Relaxed structures from a DFT study of the fcc Cu(001) / Al-terminated θ-CuAl2(001) junction

They can include metastable forms and reference structures, such as a clean host or a free molecule. Learned potentials proposed many of the starting structures, and made any amorphous part.

The stack (Al102Cu244), relaxed in r2SCAN under constraints:
346
Lattice="13.5176 0 0 0 13.5176 0 0 0 36" pbc="T T F"
Cu 3.962 0.233 6.5
Cu 11.886 0.699 6.5
Cu 6.293 1.165 6.5
Cu 0.699 1.631 6.5
Cu 8.623 2.098 6.5
Cu 3.03 2.564 6.5
Cu 10.954 3.03 6.5
Cu 5.36 3.496 6.5
Cu 13.285 3.962 6.5
Cu 7.691 4.428 6.5
Cu 2.098 4.894 6.5
Cu 10.022 5.36 6.5
Cu 4.428 5.827 6.5
Cu 12.352 6.293 6.5
Cu 6.759 6.759 6.5
Cu 1.165 7.225 6.5
Cu 9.089 7.691 6.5
Cu 3.496 8.157 6.5
Cu 11.42 8.623 6.5
Cu 5.827 9.089 6.5
Cu 0.233 9.556 6.5
Cu 8.157 10.022 6.5
Cu 2.564 10.488 6.5
Cu 10.488 10.954 6.5
Cu 4.894 11.42 6.5
Cu 12.818 11.886 6.5
Cu 7.225 12.352 6.5
Cu 1.631 12.818 6.5
Cu 9.556 13.285 6.5
Cu 0 0 8.306
Cu 7.924 0.466 8.306
Cu 2.331 0.932 8.306
Cu 10.255 1.398 8.306
Cu 4.661 1.864 8.306
Cu 12.585 2.331 8.306
Cu 6.992 2.797 8.306
Cu 1.398 3.263 8.306
Cu 9.322 3.729 8.306
Cu 3.729 4.195 8.306
Cu 11.653 4.661 8.306
Cu 6.06 5.127 8.306
Cu 0.466 5.593 8.306
Cu 8.39 6.06 8.306
Cu 2.797 6.526 8.306
Cu 10.721 6.992 8.306
Cu 5.127 7.458 8.306
Cu 13.051 7.924 8.306
Cu 7.458 8.39 8.306
Cu 1.864 8.856 8.306
Cu 9.789 9.322 8.306
Cu 4.195 9.789 8.306
Cu 12.119 10.255 8.306
Cu 6.526 10.721 8.306
Cu 0.932 11.187 8.306
Cu 8.856 11.653 8.306
Cu 3.263 12.119 8.306
Cu 11.187 12.585 8.306
Cu 5.593 13.051 8.306
Cu 3.962 0.233 10.112
Cu 11.886 0.699 10.112
Cu 6.293 1.165 10.112
Cu 0.699 1.631 10.112
Cu 8.623 2.098 10.112
Cu 3.03 2.564 10.112
Cu 10.954 3.03 10.112
Cu 5.36 3.496 10.112
Cu 13.285 3.962 10.112
Cu 7.691 4.428 10.112
Cu 2.098 4.894 10.112
Cu 10.022 5.36 10.112
Cu 4.428 5.827 10.112
Cu 12.352 6.293 10.112
Cu 6.759 6.759 10.112
Cu 1.165 7.225 10.112
Cu 9.089 7.691 10.112
Cu 3.496 8.157 10.112
Cu 11.42 8.623 10.112
Cu 5.827 9.089 10.112
Cu 0.233 9.556 10.112
Cu 8.157 10.022 10.112
Cu 2.564 10.488 10.112
Cu 10.488 10.954 10.112
Cu 4.894 11.42 10.112
Cu 12.818 11.886 10.112
Cu 7.225 12.352 10.112
Cu 1.631 12.818 10.112
Cu 9.556 13.285 10.112
Cu 0 0 11.921
Cu 7.93 0.464 11.917
Cu 2.325 0.935 11.927
Cu 10.258 1.397 11.92
Cu 4.657 1.861 11.919
Cu 12.596 2.332 11.925
Cu 6.995 2.795 11.924
Cu 1.399 3.262 11.93
Cu 9.331 3.73 11.926
Cu 3.719 4.193 11.918
Cu 11.662 4.662 11.919
Cu 6.065 5.131 11.913
Cu 0.469 5.586 11.923
Cu 8.391 6.064 11.917
Cu 2.795 6.525 11.92
Cu 10.729 7.001 11.913
Cu 5.129 7.457 11.915
Cu 13.052 7.934 11.921
Cu 7.46 8.389 11.916
Cu 1.86 8.858 11.93
Cu 9.792 9.332 11.918
Cu 4.188 9.79 11.923
Cu 12.119 10.255 11.926
Cu 6.519 10.715 11.916
Cu 0.925 11.188 11.934
Cu 8.853 11.653 11.919
Cu 3.255 12.113 11.924
Cu 11.185 12.589 11.918
Cu 5.583 13.041 11.913
Cu 3.951 0.222 13.729
Cu 11.891 0.701 13.733
Cu 6.287 1.141 13.697
Cu 8.636 2.094 13.73
Cu 3.03 2.557 13.745
Cu 10.982 3.028 13.718
Cu 5.351 3.505 13.699
Cu 7.701 4.437 13.724
Cu 10.038 5.386 13.705
Cu 4.43 5.822 13.716
Cu 12.361 6.305 13.72
Cu 6.761 6.765 13.729
Cu 1.159 7.212 13.721
Cu 9.103 7.709 13.716
Cu 3.503 8.147 13.718
Cu 11.414 8.634 13.743
Cu 5.825 9.08 13.726
Cu 8.148 10.022 13.717
Cu 10.481 10.971 13.734
Cu 4.885 11.406 13.738
Cu 12.797 11.9 13.733
Cu 7.21 12.34 13.714
Cu 1.625 12.825 13.734
Cu 9.557 13.279 13.737
Cu 0.696 1.629 13.752
Cu 13.295 3.966 13.756
Cu 2.102 4.894 13.751
Cu 0.222 9.559 13.756
Cu 2.549 10.484 13.751
Cu 7.895 0.441 15.505
Cu 10.283 1.391 15.537
Cu 4.695 1.857 15.502
Cu 6.953 2.781 15.453
Cu 9.395 3.758 15.475
Cu 11.652 4.707 15.52
Cu 6.056 5.134 15.526
Cu 8.426 6.093 15.501
Cu 2.82 6.531 15.542
Cu 5.117 7.424 15.55
Cu 7.475 8.403 15.526
Cu 1.862 8.784 15.506
Cu 9.76 9.367 15.535
Cu 4.195 9.748 15.529
Cu 12.089 10.293 15.548
Cu 6.529 10.695 15.546
Cu 0.89 11.249 15.533
Cu 8.811 11.641 15.533
Cu 5.574 13.032 15.538
Cu 13.508 0.005 15.57
Cu 2.333 0.905 15.568
Cu 12.577 2.318 15.579
Cu 1.413 3.248 15.552
Cu 3.764 4.2 15.551
Cu 0.466 5.62 15.568
Cu 10.74 7.002 15.559
Cu 13.026 7.903 15.559
Cu 3.258 12.118 15.556
Cu 11.182 12.621 15.586
Cu 8.612 2.134 17.144
Cu 7.752 4.394 17.136
Cu 0.23 9.557 17.212
Cu 2.487 10.428 17.181
Cu 3.12 2.541 17.303
Cu 13.245 3.966 17.266
Cu 2.134 4.91 17.315
Cu 9.123 7.748 17.296
Cu 5.85 9.002 17.283
Cu 10.424 11.045 17.33
Cu 7.118 12.327 17.34
Cu 4.016 0.26 17.353
Cu 6.34 1.159 17.408
Cu 0.761 1.594 17.414
Cu 10.939 3.074 17.419
Cu 5.428 3.518 17.419
Cu 6.832 6.743 17.357
Cu 1.143 7.191 17.428
Cu 11.362 8.705 17.36
Cu 4.867 11.323 17.388
Cu 9.432 13.28 17.367
Cu 11.871 0.732 17.471
Cu 10.02 5.433 17.455
Cu 4.448 5.799 17.457
Cu 12.357 6.316 17.535
Cu 3.517 8.147 17.495
Cu 12.759 11.921 17.505
Cu 1.69 12.82 17.512
Cu 8.121 10.027 17.671
Al 9.116 3.598 19.092
Al 8.459 1.082 19.233
Al 12.779 2.422 19.179
Al 0.586 5.008 19.228
Al 6.971 5.114 19.216
Cu 1.721 8.78 19.239
Al 0.921 11.063 19.157
Al 2.575 1.206 19.342
Al 3.241 3.972 19.274
Al 5.346 7.24 19.291
Al 10.809 7.232 19.342
Al 12.777 9.049 19.305
Al 3.481 10.554 19.291
Al 11.457 4.674 19.432
Al 2.709 6.609 19.406
Al 7.974 7.748 19.431
Al 10.186 9.846 19.419
Al 6.057 10.137 19.404
Al 4.992 12.777 19.366
Al 10.808 12.943 19.373
Al 5.275 2.102 19.472
Al 8.243 11.986 19.478
Al 0.06 13.447 19.453
Cu 10.633 1.854 20.416
Cu 9.248 5.715 20.504
Cu 13.432 7.043 20.463
Cu 12.179 11.207 20.488
Cu 2.546 12.535 20.511
Cu 6.685 0.38 20.642
Cu 1.272 3.036 20.581
Cu 5.225 4.401 20.615
Cu 3.9 8.579 20.614
Cu 8.079 9.867 20.661
Al 8.963 0.325 21.789
Al 4.381 0.445 21.776
Al 1.189 0.823 21.824
Al 6.706 2.668 21.829
Al 3.521 2.984 21.811
Al 12.47 3.218 21.758
Al 1.362 5.38 21.792
Al 7.014 5.898 21.797
Al 3.937 6.277 21.83
Al 9.42 8.048 21.797
Al 1.652 8.537 21.781
Al 6.217 8.486 21.781
Al 11.95 8.911 21.818
Al 9.847 11.305 21.791
Al 6.624 11.649 21.828
Al 12.096 13.503 21.788
Al 9.259 3.533 21.854
Al 11.573 5.809 21.856
Al 4.077 10.834 21.873
Al 0.822 11.176 21.895
Cu 10.723 1.776 22.914
Cu 13.41 7.144 22.941
Cu 6.665 0.4 23.017
Cu 1.233 3.115 22.967
Cu 5.275 4.466 22.997
Cu 9.31 5.808 22.968
Cu 3.941 8.537 23.002
Cu 8.027 9.869 23.021
Cu 12.069 11.227 22.962
Cu 2.6 12.59 22.969
Al 2.665 1.337 24.19
Al 12.966 1.709 24.161
Al 8.446 1.826 24.161
Al 5.24 2.192 24.181
Al 10.763 4.037 24.169
Al 7.559 4.4 24.172
Al 3.013 4.537 24.178
Al 13.334 4.894 24.168
Al 5.361 6.749 24.193
Al 2.155 7.116 24.163
Al 11.129 7.23 24.182
Al 7.943 7.599 24.176
Al 13.469 9.431 24.152
Al 10.289 9.819 24.174
Al 5.739 9.926 24.175
Al 2.518 10.306 24.175
Al 8.082 12.15 24.19
Al 4.865 12.521 24.182
Al 0.316 12.663 24.194
Al 10.654 13.018 24.161
Cu 6.649 0.414 25.361
Cu 10.704 1.766 25.361
Cu 1.242 3.118 25.361
Cu 5.297 4.469 25.361
Cu 9.352 5.821 25.361
Cu 13.408 7.173 25.361
Cu 3.945 8.525 25.361
Cu 8.001 9.876 25.361
Cu 12.056 11.228 25.361
Cu 2.593 12.58 25.361
Al 8.923 0.351 26.555
Al 4.375 0.478 26.555
Al 1.178 0.843 26.555
Al 6.712 2.688 26.555
Al 3.516 3.054 26.555
Al 12.485 3.181 26.555
Al 9.289 3.547 26.555
Al 1.305 5.392 26.555
Al 11.626 5.758 26.555
Al 7.078 5.885 26.555
Al 3.882 6.251 26.555
Al 9.416 8.095 26.555
Al 6.219 8.461 26.555
Al 1.671 8.588 26.555
Al 11.992 8.954 26.555
Al 4.009 10.799 26.555
Al 0.812 11.165 26.555
Al 9.782 11.292 26.555
Al 6.585 11.658 26.555
Al 12.119 13.502 26.555
Cu 6.649 0.414 27.75
Cu 10.704 1.766 27.75
Cu 1.242 3.118 27.75
Cu 5.297 4.469 27.75
Cu 9.352 5.821 27.75
Cu 13.408 7.173 27.75
Cu 3.945 8.525 27.75
Cu 8.001 9.876 27.75
Cu 12.056 11.228 27.75
Cu 2.593 12.58 27.75
Al 2.657 1.336 28.944
Al 12.978 1.702 28.944
Al 8.43 1.829 28.944
Al 5.233 2.195 28.944
Al 10.768 4.04 28.944
Al 7.571 4.406 28.944
Al 3.023 4.533 28.944
Al 13.344 4.899 28.944
Al 5.361 6.743 28.944
Al 2.164 7.109 28.944
Al 11.133 7.236 28.944
Al 7.937 7.602 28.944
Al 13.471 9.447 28.944
Al 10.275 9.813 28.944
Al 5.726 9.94 28.944
Al 2.53 10.306 28.944
Al 8.064 12.151 28.944
Al 4.868 12.516 28.944
Al 0.319 12.643 28.944
Al 10.641 13.009 28.944

The stack (Al102Cu243), relaxed in r2SCAN under constraints:
345
Lattice="13.5176 0 0 0 13.5176 0 0 0 36" pbc="T T F"
Cu 3.962 0.233 6.5
Cu 11.886 0.699 6.5
Cu 6.293 1.165 6.5
Cu 0.699 1.631 6.5
Cu 8.623 2.098 6.5
Cu 3.03 2.564 6.5
Cu 10.954 3.03 6.5
Cu 5.36 3.496 6.5
Cu 13.285 3.962 6.5
Cu 7.691 4.428 6.5
Cu 2.098 4.894 6.5
Cu 10.022 5.36 6.5
Cu 4.428 5.827 6.5
Cu 12.352 6.293 6.5
Cu 6.759 6.759 6.5
Cu 1.165 7.225 6.5
Cu 9.089 7.691 6.5
Cu 3.496 8.157 6.5
Cu 11.42 8.623 6.5
Cu 5.827 9.089 6.5
Cu 0.233 9.556 6.5
Cu 8.157 10.022 6.5
Cu 2.564 10.488 6.5
Cu 10.488 10.954 6.5
Cu 4.894 11.42 6.5
Cu 12.818 11.886 6.5
Cu 7.225 12.352 6.5
Cu 1.631 12.818 6.5
Cu 9.556 13.285 6.5
Cu 0 0 8.306
Cu 7.924 0.466 8.306
Cu 2.331 0.932 8.306
Cu 10.255 1.398 8.306
Cu 4.661 1.864 8.306
Cu 12.585 2.331 8.306
Cu 6.992 2.797 8.306
Cu 1.398 3.263 8.306
Cu 9.322 3.729 8.306
Cu 3.729 4.195 8.306
Cu 11.653 4.661 8.306
Cu 6.06 5.127 8.306
Cu 0.466 5.593 8.306
Cu 8.39 6.06 8.306
Cu 2.797 6.526 8.306
Cu 10.721 6.992 8.306
Cu 5.127 7.458 8.306
Cu 13.051 7.924 8.306
Cu 7.458 8.39 8.306
Cu 1.864 8.856 8.306
Cu 9.789 9.322 8.306
Cu 4.195 9.789 8.306
Cu 12.119 10.255 8.306
Cu 6.526 10.721 8.306
Cu 0.932 11.187 8.306
Cu 8.856 11.653 8.306
Cu 3.263 12.119 8.306
Cu 11.187 12.585 8.306
Cu 5.593 13.051 8.306
Cu 3.962 0.233 10.112
Cu 11.886 0.699 10.112
Cu 6.293 1.165 10.112
Cu 0.699 1.631 10.112
Cu 8.623 2.098 10.112
Cu 3.03 2.564 10.112
Cu 10.954 3.03 10.112
Cu 5.36 3.496 10.112
Cu 13.285 3.962 10.112
Cu 7.691 4.428 10.112
Cu 2.098 4.894 10.112
Cu 10.022 5.36 10.112
Cu 4.428 5.827 10.112
Cu 12.352 6.293 10.112
Cu 6.759 6.759 10.112
Cu 1.165 7.225 10.112
Cu 9.089 7.691 10.112
Cu 3.496 8.157 10.112
Cu 11.42 8.623 10.112
Cu 5.827 9.089 10.112
Cu 0.233 9.556 10.112
Cu 8.157 10.022 10.112
Cu 2.564 10.488 10.112
Cu 10.488 10.954 10.112
Cu 4.894 11.42 10.112
Cu 12.818 11.886 10.112
Cu 7.225 12.352 10.112
Cu 1.631 12.818 10.112
Cu 9.556 13.285 10.112
Cu 0.005 0.009 11.932
Cu 7.933 0.467 11.923
Cu 2.336 0.931 11.937
Cu 10.263 1.406 11.927
Cu 4.665 1.863 11.927
Cu 12.589 2.329 11.933
Cu 6.992 2.786 11.911
Cu 1.396 3.256 11.932
Cu 9.324 3.729 11.915
Cu 3.727 4.172 11.914
Cu 11.647 4.667 11.921
Cu 6.056 5.112 11.9
Cu 0.456 5.59 11.922
Cu 8.402 6.057 11.906
Cu 2.781 6.522 11.92
Cu 10.719 6.993 11.919
Cu 5.117 7.45 11.914
Cu 13.045 7.928 11.926
Cu 7.459 8.393 11.919
Cu 1.849 8.852 11.927
Cu 9.797 9.332 11.922
Cu 4.179 9.785 11.919
Cu 12.119 10.26 11.926
Cu 6.532 10.728 11.916
Cu 0.928 11.185 11.924
Cu 8.861 11.662 11.92
Cu 3.261 12.121 11.92
Cu 11.199 12.594 11.926
Cu 5.599 13.052 11.916
Cu 3.989 0.222 13.731
Cu 6.303 1.159 13.734
Cu 8.621 2.11 13.722
Cu 10.951 3.056 13.736
Cu 5.385 3.482 13.742
Cu 13.269 3.974 13.729
Cu 7.685 4.418 13.705
Cu 2.098 4.879 13.715
Cu 10.011 5.365 13.745
Cu 4.417 5.777 13.689
Cu 12.329 6.303 13.739
Cu 6.766 6.725 13.669
Cu 1.126 7.208 13.747
Cu 9.101 7.702 13.716
Cu 3.459 8.137 13.723
Cu 11.416 8.629 13.741
Cu 5.808 9.092 13.688
Cu 8.17 10.04 13.721
Cu 2.548 10.484 13.733
Cu 10.498 10.977 13.733
Cu 4.895 11.418 13.71
Cu 12.828 11.893 13.747
Cu 7.233 12.367 13.737
Cu 1.634 12.802 13.736
Cu 9.573 13.3 13.734
Cu 11.895 0.713 13.758
Cu 0.718 1.633 13.766
Cu 3.051 2.555 13.762
Cu 0.212 9.56 13.751
Cu 5.125 7.379 15.388
Cu 7.416 8.365 15.417
Cu 7.952 0.511 15.535
Cu 2.385 0.84 15.524
Cu 10.244 1.456 15.527
Cu 12.591 2.388 15.539
Cu 1.417 3.323 15.524
Cu 9.253 3.744 15.541
Cu 8.347 6.057 15.496
Cu 2.764 6.447 15.511
Cu 1.815 8.849 15.521
Cu 9.809 9.366 15.543
Cu 4.189 9.782 15.506
Cu 6.507 10.725 15.503
Cu 8.875 11.685 15.539
Cu 3.299 12.082 15.542
Cu 4.714 1.848 15.557
Cu 7.019 2.808 15.57
Cu 3.805 4.188 15.574
Cu 11.631 4.718 15.574
Cu 6.107 5.121 15.551
Cu 0.431 5.556 15.558
Cu 10.696 7.017 15.576
Cu 12.999 7.908 15.59
Cu 12.097 10.268 15.558
Cu 0.937 11.197 15.592
Cu 11.213 12.595 15.574
Cu 5.598 13.018 15.569
Cu 0.005 13.502 15.572
Cu 0.779 1.645 17.195
Cu 3.044 2.492 17.187
Cu 8.938 7.759 17.199
Cu 3.465 8.094 17.153
Cu 5.788 8.873 17.165
Cu 8.055 10.003 17.223
Cu 6.294 1.149 17.315
Cu 10.864 3.158 17.277
Cu 9.844 5.403 17.325
Cu 4.521 5.902 17.308
Cu 1.152 7.141 17.336
Cu 0.199 9.547 17.33
Cu 9.653 13.353 17.311
Cu 11.882 0.84 17.357
Cu 2.626 10.465 17.387
Cu 7.323 12.435 17.35
Cu 4.025 0.115 17.478
Cu 5.604 3.592 17.484
Cu 13.233 3.929 17.512
Cu 2.195 4.873 17.467
Cu 12.337 6.296 17.468
Cu 11.379 8.611 17.51
Cu 10.429 11.006 17.494
Cu 5.027 11.301 17.488
Cu 12.786 11.89 17.46
Cu 1.643 12.749 17.459
Cu 8.58 2.098 17.585
Cu 7.033 6.182 17.747
Al 8.301 4.209 18.937
Al 4.165 9.357 19.083
Al 2.297 0.898 19.159
Cu 1.467 3.239 19.24
Al 2.905 6.937 19.194
Al 6.948 8.395 19.169
Al 9.568 9.27 19.152
Al 0.943 10.912 19.225
Al 13.232 1.513 19.281
Al 3.903 3.024 19.272
Al 11.253 4.968 19.293
Al 9.233 6.69 19.29
Al 13.462 8.014 19.268
Al 7.734 11.068 19.306
Al 5.867 12.934 19.32
Al 8.487 0.122 19.42
Al 10.628 2.067 19.398
Al 0.557 5.442 19.401
Al 11.923 10.25 19.437
Al 3.381 11.974 19.41
Al 11.502 12.965 19.361
Al 6.401 2.273 19.481
Al 5.46 5.126 19.459
Cu 11.232 7.722 20.414
Cu 12.683 3.512 20.539
Cu 3.101 4.936 20.531
Cu 1.959 8.968 20.485
Cu 9.857 11.573 20.504
Cu 0.481 13.034 20.495
Cu 4.433 0.93 20.555
Cu 8.553 2.295 20.587
Cu 7.223 6.326 20.569
Cu 5.793 10.406 20.558
Al 7.195 4.06 21.738
Al 12.633 5.848 21.729
Al 1.718 6.724 21.735
Al 13.088 9.076 21.742
Al 9.952 0.425 21.762
Al 6.781 0.838 21.795
Al 12.49 1.26 21.829
Al 4.645 3.215 21.846
Al 1.381 3.539 21.804
Al 10.383 3.633 21.767
Al 4.939 6.374 21.825
Al 7.256 8.581 21.843
Al 4.129 8.926 21.814
Al 1.905 11.271 21.761
Al 12.182 11.649 21.79
Al 7.624 11.826 21.843
Al 2.232 0.922 21.873
Al 9.538 6.177 21.853
Al 9.862 9.413 21.882
Al 4.479 12.186 21.874
Cu 11.308 7.646 22.913
Cu 1.827 9.008 22.917
Cu 0.462 13.02 22.939
Cu 4.517 0.913 22.978
Cu 8.578 2.249 22.982
Cu 12.636 3.58 22.963
Cu 3.152 4.955 22.961
Cu 7.243 6.296 22.977
Cu 5.864 10.375 22.97
Cu 9.922 11.693 22.961
Al 0.519 1.797 24.142
Al 11.234 5.374 24.143
Al 3.223 7.221 24.142
Al 0.042 7.585 24.132
Al 0.406 10.767 24.147
Al 10.848 2.188 24.151
Al 6.309 2.312 24.161
Al 3.092 2.673 24.16
Al 8.639 4.511 24.16
Al 5.435 4.901 24.151
Al 0.891 5.007 24.152
Al 9.023 7.71 24.158
Al 5.801 8.078 24.17
Al 11.357 9.916 24.165
Al 8.146 10.282 24.163
Al 3.598 10.406 24.168
Al 5.956 12.639 24.196
Al 2.743 12.971 24.18
Al 11.707 13.111 24.161
Al 8.534 13.489 24.155
Cu 4.524 0.887 25.343
Cu 8.579 2.238 25.343
Cu 12.634 3.59 25.343
Cu 3.172 4.942 25.343
Cu 7.227 6.294 25.343
Cu 11.283 7.645 25.343
Cu 1.82 8.997 25.343
Cu 5.876 10.349 25.343
Cu 9.931 11.701 25.343
Cu 0.469 13.052 25.343
Al 9.994 0.457 26.537
Al 6.798 0.823 26.537
Al 2.25 0.95 26.537
Al 12.571 1.316 26.537
Al 4.587 3.161 26.537
Al 1.391 3.527 26.537
Al 10.36 3.654 26.537
Al 7.164 4.02 26.537
Al 12.698 5.864 26.537
Al 9.501 6.23 26.537
Al 4.953 6.357 26.537
Al 1.757 6.723 26.537
Al 7.291 8.568 26.537
Al 4.094 8.934 26.537
Al 13.064 9.061 26.537
Al 9.867 9.427 26.537
Al 1.884 11.271 26.537
Al 12.205 11.637 26.537
Al 7.657 11.764 26.537
Al 4.46 12.13 26.537
Cu 4.524 0.887 27.732
Cu 8.579 2.238 27.732
Cu 12.634 3.59 27.732
Cu 3.172 4.942 27.732
Cu 7.227 6.294 27.732
Cu 11.283 7.645 27.732
Cu 1.82 8.997 27.732
Cu 5.876 10.349 27.732
Cu 9.931 11.701 27.732
Cu 0.469 13.052 27.732
Al 0.532 1.809 28.926
Al 10.853 2.175 28.926
Al 6.305 2.302 28.926
Al 3.109 2.668 28.926
Al 8.643 4.513 28.926
Al 5.446 4.878 28.926
Al 0.898 5.005 28.926
Al 11.219 5.371 28.926
Al 3.236 7.216 28.926
Al 0.039 7.582 28.926
Al 9.009 7.709 28.926
Al 5.812 8.075 28.926
Al 11.346 9.92 28.926
Al 8.15 10.285 28.926
Al 3.602 10.412 28.926
Al 0.405 10.778 28.926
Al 5.939 12.623 28.926
Al 2.743 12.989 28.926
Al 11.712 13.116 28.926
Al 8.516 13.482 28.926
